Relaxed structures from a DFT study of interstitial H near the interface of SiO2 on Si(111)

They can include metastable forms and reference structures, such as a clean host or a free molecule. Learned potentials proposed many of the starting structures, and made any amorphous part.

A periodic cell (H7O85Si182, net moment 1 μB), relaxed in HSE06:
274
Lattice="11.5491 0 0 0 13.3358 0 -0.2515 0.7446 30.4363" pbc="T T T"
Si 5.389 10.504 0.35
Si 7.651 0.21 0.649
Si 9.586 3.593 0.561
Si 11.469 0.257 0.707
Si 0.058 6.914 0.745
Si 3.788 6.908 0.737
Si 9.618 10.231 0.746
Si 1.887 10.25 0.747
Si 3.811 0.391 0.791
Si 1.979 3.445 0.756
Si 5.705 3.583 0.844
Si 7.652 6.813 0.917
Si 7.684 2.457 1.414
Si 1.888 12.501 1.439
Si 11.493 2.481 1.456
Si 1.92 5.713 1.493
Si 9.661 5.771 1.487
Si -0.013 9.13 1.54
Si 3.831 9.142 1.477
Si 5.719 12.516 1.478
Si 9.566 12.459 1.494
Si 5.682 5.792 1.613
Si 7.792 9.041 1.613
Si 3.843 2.494 1.767
Si 7.68 2.455 3.799
Si 11.504 2.476 3.831
Si 9.623 5.781 3.85
Si 3.841 9.144 3.834
Si 1.881 12.482 3.813
Si 5.729 12.456 3.839
Si 9.58 12.465 3.848
Si 1.902 5.76 3.856
Si 5.713 5.8 3.939
Si -0.029 9.126 3.882
Si 7.699 9.113 3.926
Si 3.824 2.468 4.054
Si 9.587 1.353 4.625
Si 7.674 4.679 4.611
Si 1.912 8.006 4.606
Si -0.037 11.362 4.624
Si 3.795 11.363 4.627
Si 7.659 11.354 4.64
Si 1.856 1.344 4.667
Si 5.777 1.332 4.662
Si -0.026 4.677 4.66
Si 3.803 4.7 4.741
Si 5.743 8.032 4.67
Si 9.617 7.994 4.683
Si 1.861 1.343 7.022
Si 5.758 1.341 7.009
Si 9.582 1.355 6.984
Si -0.031 4.686 7.007
Si 7.67 4.691 6.969
Si 1.899 8.014 6.966
Si 5.737 8.034 7.016
Si 9.603 8.006 7.032
Si -0.045 11.36 6.979
Si 3.802 11.36 6.99
Si 7.661 11.355 6.994
Si 3.806 4.698 7.064
Si -0.065 0.232 7.797
Si 3.808 0.246 7.783
Si 7.67 0.232 7.789
Si 1.876 3.569 7.799
Si 5.752 3.575 7.763
Si 9.581 3.579 7.762
Si -0.014 6.908 7.79
Si 3.811 6.924 7.799
Si 7.656 6.908 7.787
Si 1.871 10.235 7.753
Si 9.586 10.244 7.78
Si 5.73 10.258 7.784
Si 3.8 0.252 10.148
Si 1.874 3.58 10.142
Si 5.754 3.582 10.107
Si 9.575 3.588 10.107
Si -0.023 6.917 10.141
Si 3.804 6.919 10.139
Si 7.645 6.917 10.147
Si 1.856 10.231 10.107
Si 5.726 10.259 10.137
Si 9.58 10.254 10.142
Si 7.653 13.571 10.135
Si -0.075 13.57 10.15
Si -0.067 2.47 10.891
Si 3.822 2.501 10.889
Si 7.667 2.457 10.893
Si 1.891 5.799 10.934
Si 5.714 5.79 10.919
Si 9.587 5.814 10.886
Si 3.787 9.145 10.888
Si 7.653 9.15 10.92
Si 1.861 12.448 10.883
Si 5.725 12.475 10.937
Si -0.062 9.129 10.951
Si 9.548 12.466 10.966
Si -0.066 2.478 13.228
Si 3.831 2.536 13.233
Si 7.675 2.457 13.237
Si 9.591 5.822 13.228
Si 3.774 9.146 13.224
Si 1.846 12.437 13.225
Si 1.892 5.807 13.288
Si 5.699 5.785 13.276
Si -0.085 9.123 13.325
Si 7.65 9.159 13.278
Si 5.713 12.482 13.298
Si 9.516 12.479 13.333
Si 1.901 1.363 13.838
Si 7.673 4.688 13.941
Si 5.706 8.035 13.949
Si 5.726 1.398 14.019
Si -0.048 4.696 14.016
Si 3.776 11.35 14.028
Si 9.586 1.38 14.107
Si 1.877 8.029 14.06
Si 9.521 8.001 14.124
Si -0.105 11.366 14.059
Si 3.78 4.718 14.19
Si 7.594 11.351 14.175
Si 1.937 1.348 16.12
Si 7.685 4.656 16.254
Si 5.689 8.04 16.265
Si 5.715 1.416 16.358
Si -0.03 4.718 16.356
Si 1.878 8.04 16.414
Si 3.731 11.341 16.373
Si 11.375 11.365 16.41
Si 9.612 1.41 16.491
Si 9.47 7.939 16.514
Si 3.766 4.735 16.629
Si 7.535 11.34 16.585
Si 0.073 13.625 17.05
Si 3.804 13.581 17.025
Si 1.798 3.461 17.134
Si 1.755 10.278 17.106
Si 7.614 13.653 17.148
Si 5.788 3.643 17.163
Si 9.611 3.678 17.227
Si 7.438 6.787 17.162
Si -0.045 6.926 17.165
Si 3.849 7.054 17.31
Si 5.55 10.155 17.269
Si 9.475 10.169 17.254
H 3.761 13.61 18.503
O 0.548 0.464 18.629
O 1.463 3.025 18.705
O 6.896 6.465 18.712
O 1.62 10.321 18.736
O 7.444 0.563 18.769
O 6.109 3.883 18.772
O 9.718 3.907 18.865
O 4.134 7.447 18.912
O 5.24 9.852 18.882
O 9.512 9.962 18.897
Si 1.187 1.654 19.522
Si 0.156 6.817 19.495
Si 6.542 5.175 19.659
H 1.195 5.838 19.886
Si 4.53 8.736 19.851
O 10.243 6.269 20.031
O 7.932 11.694 20.04
O 0.593 8.28 20.096
Si 8.019 13.299 20.134
O 2.572 1.18 20.202
Si 9.509 4.82 20.197
Si 1.597 9.561 20.153
Si 8.859 10.399 20.302
O 9.539 13.776 20.342
O 7.918 4.905 20.454
O 3.13 9.202 20.509
O 0.136 1.884 20.719
O 5.306 5.374 20.7
O 7.965 9.244 20.975
O 5.517 8.511 21.139
O 1.088 10.62 21.251
O 10.015 10.75 21.34
Si 10.639 0.879 21.431
O 7.185 13.839 21.369
O 10.118 4.15 21.512
O 4.758 1.431 21.56
Si 3.16 1.534 21.654
O -0.167 12.883 21.946
Si 6.729 9.17 22.015
Si -0.176 11.271 21.994
O 2.721 3.033 22.096
Si 5.191 5.52 22.31
Si 6.035 0.909 22.382
O 10.016 1.771 22.637
O 1.419 6.921 22.609
O 6.37 10.643 22.58
O 6.647 6.09 22.687
O 3.954 6.463 22.799
O 2.561 13.843 22.757
Si 10.419 3.337 22.856
H 0.636 7.327 22.983
O 5.113 4.127 23.127
O 0.413 3.44 23.217
O 5.606 12.995 23.276
O 6.618 2.035 23.367
O 7.167 8.41 23.395
Si 1.977 3.43 23.487
O -0.182 10.77 23.517
Si 2.553 6.387 23.634
Si 6.025 11.565 23.853
Si 7.068 6.913 23.993
O 9.675 3.992 24.114
O 2.405 4.848 24.058
Si 6.004 3.278 24.17
Si 2.222 0.745 24.328
O 2.346 2.326 24.608
O 8.455 6.327 24.617
O 4.74 11.011 24.65
O 2.19 10.931 24.663
O 0.711 13.653 24.651
O 7.221 4.076 24.845
Si 0.635 10.579 24.881
O 7.232 11.727 24.929
H 9.822 13.131 24.891
Si 8.657 4.765 25.069
O 5.851 6.712 25.057
O 2.361 7.159 25.056
O 3.287 13.246 25.2
O 0.576 9.036 25.297
O 5.051 2.806 25.384
Si 3.442 11.647 25.359
Si 11.089 13.085 25.616
O -0.014 11.56 25.987
Si 1.442 7.955 26.121
Si 7.395 12.023 26.516
O 9.138 4.667 26.611
Si 5.735 6.326 26.626
O 7.422 13.605 26.828
Si 5.055 3.275 26.93
O 3.531 11.376 26.94
O 5.672 4.764 26.986
O 0.293 7.172 26.977
O 8.795 11.363 26.999
O 10.966 13.947 26.963
O 7.086 6.934 27.217
O 4.417 6.977 27.239
O 2.415 8.607 27.237
O 6.154 11.41 27.336
O 3.591 3.299 27.576
O 5.922 2.232 27.794
O 8.496 2.429 27.767
O 10.953 3.132 27.804
O 10.553 9.412 27.788
Si 9.449 3.71 27.884
Si 4.727 11.001 27.944
Si 7.288 1.407 27.964
O 1.568 1.734 27.968
Si -0.03 1.636 28.061
Si 10.887 7.843 28.108
Si 3.729 8.157 28.066
Si 9.217 10.28 28.118
O 9.47 7.077 28.207
O 7.989 9.229 28.189
O 4.737 9.404 28.189
Si 7.958 7.626 28.341
Si 2.687 2.622 28.715
O 9.253 4.407 29.339
O 7.348 0.773 29.446
O 4.439 11.734 29.354
O 11.075 1.066 29.505
O 3.39 7.615 29.537
O 0.039 7.712 29.55
O 9.383 11.024 29.536
O 3.538 1.594 29.637
O 1.993 3.806 29.597
O 7.259 7.294 29.738
H 1.586 10.944 29.694
H 5.296 4.359 29.801
H 6.367 10.551 30.291

A periodic cell (H7O85Si182, charge -1), relaxed in HSE06:
274
Lattice="11.5491 0 0 0 13.3358 0 -0.2515 0.7446 30.4363" pbc="T T T"
Si 5.843 10.456 0.389
Si 9.579 3.624 0.568
Si 7.645 0.243 0.684
Si 11.467 0.267 0.719
Si 0.054 6.929 0.747
Si 9.589 10.217 0.741
Si 3.818 0.384 0.796
Si 1.986 3.466 0.763
Si 3.798 6.993 0.752
Si 1.923 10.244 0.755
Si 5.706 3.612 0.862
Si 7.639 6.872 0.923
Si 7.687 2.488 1.43
Si 3.928 9.236 1.447
Si 1.886 12.501 1.436
Si 11.491 2.5 1.45
Si 1.937 5.745 1.47
Si 9.645 5.808 1.483
Si -0.011 9.157 1.525
Si 7.589 9.164 1.47
Si 5.721 12.512 1.482
Si 9.559 12.457 1.484
Si 5.674 5.827 1.615
Si 3.848 2.496 1.763
Si 7.674 2.472 3.81
Si 11.498 2.486 3.826
Si 1.9 5.778 3.839
Si 9.616 5.794 3.844
Si 3.83 9.145 3.802
Si 7.664 9.117 3.826
Si 1.879 12.486 3.81
Si 5.717 12.476 3.836
Si 9.569 12.467 3.838
Si 5.705 5.818 3.939
Si 11.513 9.128 3.866
Si 3.818 2.478 4.052
Si 9.581 1.357 4.618
Si -0.028 4.69 4.647
Si 7.666 4.697 4.612
Si 1.908 8.021 4.599
Si 9.582 8.02 4.638
Si 7.642 11.345 4.612
Si 3.792 11.36 4.62
Si 11.504 11.366 4.613
Si 1.85 1.349 4.66
Si 5.769 1.344 4.667
Si 3.795 4.712 4.732
Si 5.73 8.053 4.659
Si 1.854 1.351 7.016
Si 5.749 1.353 7.012
Si 9.575 1.362 6.977
Si -0.038 4.697 6.995
Si 7.663 4.703 6.968
Si 1.887 8.021 6.957
Si 5.729 8.044 7.006
Si 9.582 8.022 6.995
Si -0.053 11.365 6.969
Si 3.792 11.368 6.982
Si 7.651 11.358 6.97
Si 3.797 4.707 7.056
Si 1.862 10.241 7.748
Si 7.662 0.234 7.777
Si 11.477 0.238 7.791
Si 3.799 0.253 7.781
Si 1.867 3.579 7.794
Si 5.744 3.587 7.762
Si 9.575 3.588 7.754
Si -0.035 6.923 7.771
Si 3.801 6.934 7.791
Si 7.647 6.921 7.782
Si 5.721 10.267 7.777
Si 9.575 10.252 7.768
Si 3.793 0.258 10.146
Si 1.867 3.586 10.138
Si 5.747 3.589 10.105
Si 9.57 3.594 10.101
Si -0.037 6.924 10.126
Si 3.796 6.925 10.132
Si 7.639 6.925 10.142
Si 1.848 10.236 10.101
Si 5.719 10.266 10.131
Si 9.572 10.259 10.132
Si -0.082 13.575 10.145
Si 7.647 13.573 10.125
Si -0.074 2.475 10.889
Si 3.815 2.506 10.889
Si 7.661 2.461 10.886
Si 1.88 5.807 10.925
Si 5.707 5.798 10.916
Si 9.58 5.82 10.885
Si -0.071 9.134 10.945
Si 3.781 9.151 10.884
Si 7.646 9.157 10.918
Si 1.853 12.452 10.883
Si 5.719 12.48 10.935
Si 9.541 12.47 10.961
Si -0.073 2.48 13.228
Si 3.825 2.538 13.234
Si 7.67 2.458 13.231
Si 9.588 5.824 13.228
Si 3.769 9.15 13.221
Si 1.838 12.439 13.226
Si 1.886 5.81 13.282
Si 5.694 5.79 13.274
Si -0.091 9.126 13.32
Si 7.645 9.163 13.276
Si 5.709 12.485 13.297
Si 9.51 12.481 13.331
Si 1.894 1.366 13.84
Si 7.668 4.69 13.937
Si 5.723 1.401 14.021
Si -0.05 4.697 14.021
Si 5.701 8.039 13.95
Si 3.771 11.354 14.028
Si 9.579 1.382 14.109
Si 1.873 8.031 14.057
Si 9.516 8.005 14.124
Si -0.114 11.366 14.063
Si 3.774 4.722 14.189
Si 7.59 11.352 14.179
Si 1.93 1.346 16.122
Si 7.684 4.657 16.25
Si 5.687 8.041 16.267
Si 5.712 1.416 16.362
Si -0.027 4.714 16.364
Si 1.877 8.04 16.411
Si 3.728 11.341 16.373
Si 11.366 11.362 16.417
Si 9.605 1.409 16.496
Si 9.468 7.94 16.514
Si 3.765 4.735 16.633
Si 7.534 11.337 16.593
Si 3.799 13.582 17.027
Si 1.801 3.453 17.147
Si 1.752 10.278 17.104
Si 0.065 13.622 17.054
Si 5.791 3.644 17.164
Si 9.608 3.679 17.229
Si 7.439 6.787 17.161
Si -0.046 6.928 17.166
Si 7.608 13.649 17.161
Si 3.847 7.055 17.314
Si 5.547 10.156 17.273
Si 9.471 10.162 17.278
H 3.754 13.613 18.506
O 0.538 0.456 18.634
O 1.486 3.004 18.721
O 6.903 6.465 18.713
O 1.62 10.32 18.735
O 7.433 0.547 18.784
O 6.121 3.883 18.772
O 9.717 3.911 18.867
O 4.132 7.452 18.916
O 5.237 9.855 18.887
O 9.504 9.94 18.921
Si 1.184 1.635 19.536
Si 0.158 6.823 19.495
Si 6.549 5.176 19.659
H 1.2 5.843 19.877
Si 4.528 8.74 19.857
O 10.247 6.272 20.034
O 0.593 8.284 20.104
O 7.941 11.679 20.054
Si 8.012 13.284 20.15
O 2.55 1.128 20.231
Si 9.514 4.823 20.201
Si 1.595 9.567 20.155
Si 8.862 10.384 20.333
O 9.526 13.779 20.355
O 7.923 4.909 20.462
O 3.127 9.206 20.513
O 0.124 1.882 20.721
O 5.308 5.377 20.691
O 7.963 9.242 21.023
O 5.511 8.517 21.146
O 1.089 10.634 21.246
Si 10.627 0.883 21.443
O 10.023 10.738 21.366
O 7.175 13.804 21.39
O 10.134 4.152 21.51
O 4.752 1.392 21.557
Si 3.154 1.483 21.678
Si 6.709 9.173 22.047
Si -0.168 11.274 22.012
O -0.178 12.886 21.955
O 2.716 2.981 22.115
Si 5.183 5.517 22.303
Si 6.023 0.886 22.399
O 10.006 1.782 22.644
O 1.382 6.827 22.591
O 6.346 10.647 22.602
O 6.628 6.107 22.689
O 3.93 6.443 22.782
O 2.583 13.792 22.796
Si 10.424 3.345 22.863
H 0.606 7.242 22.966
O 5.12 4.115 23.102
O 0.418 3.423 23.229
O 5.586 12.988 23.308
O 6.606 2.023 23.366
O 7.113 8.413 23.436
Si 1.981 3.39 23.508
O -0.136 10.778 23.533
Si 2.534 6.344 23.625
Si 6.02 11.562 23.892
Si 7.029 6.907 24.018
O 9.689 4.029 24.108
O 2.43 4.806 24.067
Si 6.003 3.277 24.162
Si 2.228 0.702 24.366
O 2.34 2.287 24.629
O 8.428 6.339 24.625
O 4.749 11.007 24.705
O 0.71 13.614 24.659
O 7.234 4.067 24.813
O 2.21 10.894 24.756
Si 0.646 10.562 24.919
O 7.253 11.735 24.93
H 9.822 13.118 24.915
O 2.32 7.133 25.028
Si 8.654 4.777 25.069
O 5.814 6.654 25.072
O 0.555 9.012 25.302
O 3.277 13.218 25.267
O 5.042 2.828 25.374
Si 3.459 11.621 25.455
Si 11.088 13.068 25.641
O -0.021 11.542 26.013
Si 1.415 7.917 26.117
Si 7.424 11.999 26.529
O 9.14 4.69 26.606
Si 5.714 6.274 26.652
Si 5.072 3.252 26.937
O 7.473 13.574 26.864
O 5.771 4.708 27.012
O 0.266 7.128 26.964
O 8.821 11.322 26.989
O 3.575 11.356 27.032
O 10.979 13.948 26.973
O 7.016 6.996 27.224
O 2.409 8.542 27.223
O 4.328 6.786 27.255
O 6.179 11.379 27.316
O 3.611 3.317 27.588
O 8.46 2.466 27.704
O 5.896 2.153 27.764
O 10.935 3.135 27.796
O 10.549 9.372 27.761
Si 9.433 3.722 27.88
O 4.85 9.233 27.908
Si 7.301 1.401 27.97
O 1.571 1.77 27.953
Si 3.743 8.075 28.017
Si 4.806 10.851 27.958
Si -0.025 1.651 28.068
Si 10.858 7.804 28.097
Si 9.242 10.266 28.136
O 9.429 7.056 28.173
O 8 9.235 28.263
Si 7.928 7.629 28.359
Si 2.694 2.636 28.721
O 9.237 4.402 29.339
O 7.393 0.86 29.474
O 11.089 1.086 29.511
O 0.001 7.674 29.54
O 3.441 7.694 29.54
O 9.483 11.025 29.527
O 4.55 11.305 29.467
O 3.53 1.59 29.636
O 2.001 3.82 29.601
H 1.59 10.963 29.703
H 5.304 4.372 29.816
O 7.25 7.252 29.751
H 6.777 11.573 29.937

A periodic cell (H7O85Si182, charge -1), relaxed in HSE06:
274
Lattice="11.5491 0 0 0 13.3358 0 -0.2515 0.7446 30.4363" pbc="T T T"
Si 9.532 3.652 0.581
Si 9.562 10.255 0.609
Si 7.587 0.216 0.678
Si 11.413 0.299 0.726
Si 5.488 10.42 0.699
Si 3.753 0.424 0.828
Si 1.938 3.483 0.766
Si 5.656 3.619 0.848
Si 0.018 6.93 0.753
Si 7.619 6.882 0.777
Si 3.749 6.965 0.754
Si 7.483 9.215 0.848
Si 1.792 10.287 0.774
Si 7.634 2.482 1.411
Si 11.442 2.529 1.461
Si 1.887 5.75 1.498
Si 9.591 5.843 1.5
Si 11.432 9.153 1.532
Si 1.825 12.539 1.468
Si 9.52 12.461 1.469
Si 5.671 5.851 1.566
Si 3.7 9.184 1.559
Si 5.639 12.569 1.555
Si 3.796 2.534 1.782
Si 7.619 9.158 3.644
Si 7.639 2.487 3.8
Si 11.458 2.507 3.838
Si 1.835 12.509 3.838
Si 9.518 12.468 3.832
Si 1.867 5.79 3.863
Si 9.58 5.841 3.858
Si 5.69 5.863 3.906
Si 11.444 9.14 3.878
Si 3.777 9.154 3.898
Si 5.697 12.499 3.899
Si 3.785 2.506 4.069
Si 9.542 1.363 4.611
Si 7.635 4.719 4.597
Si 1.838 8.031 4.628
Si 5.752 8.098 4.64
Si 9.479 8.076 4.628
Si 7.612 11.312 4.612
Si 3.752 11.391 4.646
Si 11.457 11.381 4.615
Si 1.815 1.378 4.674
Si 5.738 1.374 4.689
Si 3.787 4.747 4.727
Si 11.476 4.714 4.655
Si 1.826 1.369 7.028
Si 5.725 1.375 7.03
Si 9.544 1.375 6.975
Si 7.635 4.722 6.959
Si 11.482 4.715 7.004
Si 1.846 8.031 6.981
Si 9.547 8.04 6.986
Si 5.7 8.057 6.989
Si 3.764 11.384 7.005
Si 7.625 11.376 6.966
Si 11.461 11.378 6.974
Si 3.779 4.73 7.055
Si 7.637 0.247 7.785
Si 3.774 0.271 7.792
Si 11.447 0.252 7.792
Si 1.847 3.6 7.792
Si 5.722 3.609 7.77
Si 9.546 3.602 7.752
Si 7.617 6.939 7.779
Si 11.472 6.938 7.782
Si 3.777 6.954 7.794
Si 1.829 10.257 7.756
Si 5.701 10.276 7.776
Si 9.541 10.264 7.773
Si 11.448 0.25 10.149
Si 7.631 0.25 10.131
Si 1.852 3.599 10.138
Si 5.732 3.604 10.113
Si 9.551 3.606 10.101
Si -0.057 6.934 10.134
Si 3.777 6.935 10.136
Si 7.621 6.935 10.142
Si 1.827 10.247 10.109
Si 5.703 10.273 10.131
Si 9.554 10.269 10.136
Si 3.776 0.27 10.157
Si -0.09 2.487 10.888
Si 3.801 2.519 10.894
Si 7.646 2.472 10.893
Si 1.863 5.817 10.93
Si 5.691 5.811 10.922
Si 9.562 5.83 10.891
Si 3.764 9.161 10.885
Si 7.631 9.165 10.921
Si 1.835 12.463 10.888
Si 5.706 12.487 10.937
Si -0.09 9.144 10.952
Si 9.525 12.479 10.967
Si -0.081 2.487 13.229
Si 3.82 2.543 13.239
Si 7.665 2.465 13.237
Si 9.583 5.832 13.236
Si 3.761 9.156 13.222
Si 1.831 12.445 13.232
Si 1.879 5.814 13.285
Si 5.688 5.796 13.278
Si -0.099 9.132 13.327
Si 7.64 9.166 13.281
Si 5.705 12.488 13.3
Si 9.504 12.486 13.337
Si 1.887 1.372 13.842
Si 7.664 4.696 13.939
Si 5.719 1.403 14.024
Si -0.055 4.702 14.029
Si 5.694 8.045 13.952
Si 3.766 11.359 14.029
Si 9.574 1.387 14.114
Si 1.867 8.034 14.058
Si 9.511 8.012 14.136
Si 11.43 11.371 14.072
Si 3.77 4.727 14.193
Si 7.588 11.354 14.185
Si 1.932 1.347 16.124
Si 7.694 4.657 16.25
Si 5.692 8.042 16.267
Si 5.719 1.41 16.366
Si -0.019 4.71 16.373
Si 1.882 8.035 16.411
Si 3.736 11.342 16.373
Si 11.373 11.362 16.427
Si 9.608 1.407 16.502
Si 9.476 7.945 16.531
Si 3.773 4.733 16.635
Si 7.544 11.33 16.602
Si 3.801 13.583 17.029
Si 1.764 10.273 17.1
Si 0.072 13.622 17.061
Si 1.814 3.45 17.156
Si 5.801 3.639 17.157
Si 9.617 3.675 17.236
Si 7.447 6.787 17.158
Si -0.039 6.924 17.175
Si 7.615 13.64 17.168
Si 3.855 7.052 17.314
Si 5.555 10.154 17.276
Si 9.485 10.166 17.306
H 3.751 13.619 18.507
O 0.548 0.455 18.641
O 1.521 2.994 18.733
O 6.911 6.462 18.709
O 1.648 10.304 18.732
O 7.443 0.519 18.793
O 6.145 3.869 18.764
O 9.733 3.903 18.875
O 4.143 7.447 18.916
O 5.248 9.851 18.891
O 9.537 9.965 18.954
Si 1.202 1.628 19.546
Si 0.175 6.815 19.504
Si 6.566 5.166 19.647
H 1.221 5.839 19.884
Si 4.546 8.731 19.859
O 10.268 6.26 20.048
O 0.612 8.278 20.11
O 7.968 11.675 20.116
Si 9.528 4.814 20.209
Si 1.619 9.557 20.152
Si 8.033 13.282 20.164
O 2.551 1.098 20.257
Si 8.898 10.383 20.377
O 9.55 13.775 20.354
O 7.936 4.906 20.457
O 3.147 9.195 20.523
O 0.138 1.887 20.726
O 5.319 5.36 20.672
O 7.992 9.233 21.047
O 5.537 8.502 21.141
O 1.116 10.637 21.23
Si 10.649 0.878 21.443
O 10.054 10.715 21.43
O 7.203 13.832 21.397
O 10.129 4.14 21.526
O 4.764 1.387 21.557
Si 3.167 1.465 21.696
Si -0.119 11.274 22.029
O -0.148 12.884 21.953
O 2.714 2.961 22.126
Si 6.728 9.151 22.056
Si 5.199 5.493 22.28
Si 6.034 0.876 22.399
O 1.403 6.867 22.63
O 6.349 10.614 22.629
O 10.026 1.763 22.651
O 6.643 6.075 22.677
O 3.951 6.428 22.746
O 2.632 13.778 22.837
Si 10.428 3.329 22.874
H 0.659 7.32 23.027
O 5.121 4.091 23.077
O 0.42 3.43 23.243
O 5.599 12.96 23.285
O 6.596 1.998 23.396
O 7.127 8.379 23.44
Si 1.984 3.388 23.515
Si 2.577 6.347 23.619
O -0.003 10.804 23.553
Si 6.058 11.558 23.903
Si 7.036 6.871 24.011
O 9.677 3.979 24.127
O 2.44 4.81 24.056
Si 5.983 3.263 24.161
Si 2.271 0.703 24.403
O 2.342 2.294 24.645
O 8.436 6.298 24.615
O 0.762 13.589 24.694
O 7.211 4.05 24.82
O 4.823 11.035 24.789
O 2.305 10.898 24.91
O 7.319 11.757 24.904
H 9.876 13.084 24.896
O 2.456 7.139 25.03
Si 0.736 10.562 24.958
Si 8.641 4.739 25.074
O 5.807 6.621 25.056
O 0.648 8.994 25.28
O 3.331 13.25 25.326
O 5.004 2.839 25.368
Si 3.554 11.663 25.564
Si 11.124 13.043 25.654
O 0.027 11.524 26.042
Si 1.554 7.939 26.105
Si 7.541 11.995 26.498
O 9.096 4.626 26.616
Si 5.764 6.26 26.644
Si 5.057 3.239 26.935
O 8.957 11.321 26.894
O 7.543 13.567 26.859
O 5.748 4.697 27.024
O 0.462 7.117 26.99
O 10.978 13.937 26.976
O 7.139 6.908 27.122
O 3.755 11.455 27.148
O 2.549 8.63 27.173
O 4.452 6.867 27.321
O 6.359 11.33 27.348
O 3.606 3.306 27.607
O 5.895 2.118 27.721
O 10.715 9.352 27.719
O 10.919 3.128 27.801
O 8.453 2.437 27.857
Si 9.418 3.71 27.917
Si 7.285 1.359 27.988
O 1.557 1.771 27.964
O 9.581 6.994 28.048
O 8.181 9.151 28.02
Si 9.382 10.238 28.022
Si -0.039 1.645 28.072
Si 10.989 7.781 28.069
Si 3.811 8.137 28.061
O 4.912 9.301 28.105
Si 4.987 10.911 28.057
Si 8.076 7.559 28.228
Si 2.673 2.642 28.736
O 9.245 4.443 29.352
O 9.588 11.032 29.406
O 7.277 0.744 29.473
O 11.07 1.086 29.516
O 3.376 7.722 29.544
O 4.864 11.496 29.543
O 1.974 3.829 29.608
O 7.397 7.172 29.62
O 0.03 7.664 29.557
O 3.501 1.598 29.661
H 1.56 10.989 29.719
H 5.241 4.358 29.804
H 7.083 9.989 29.766
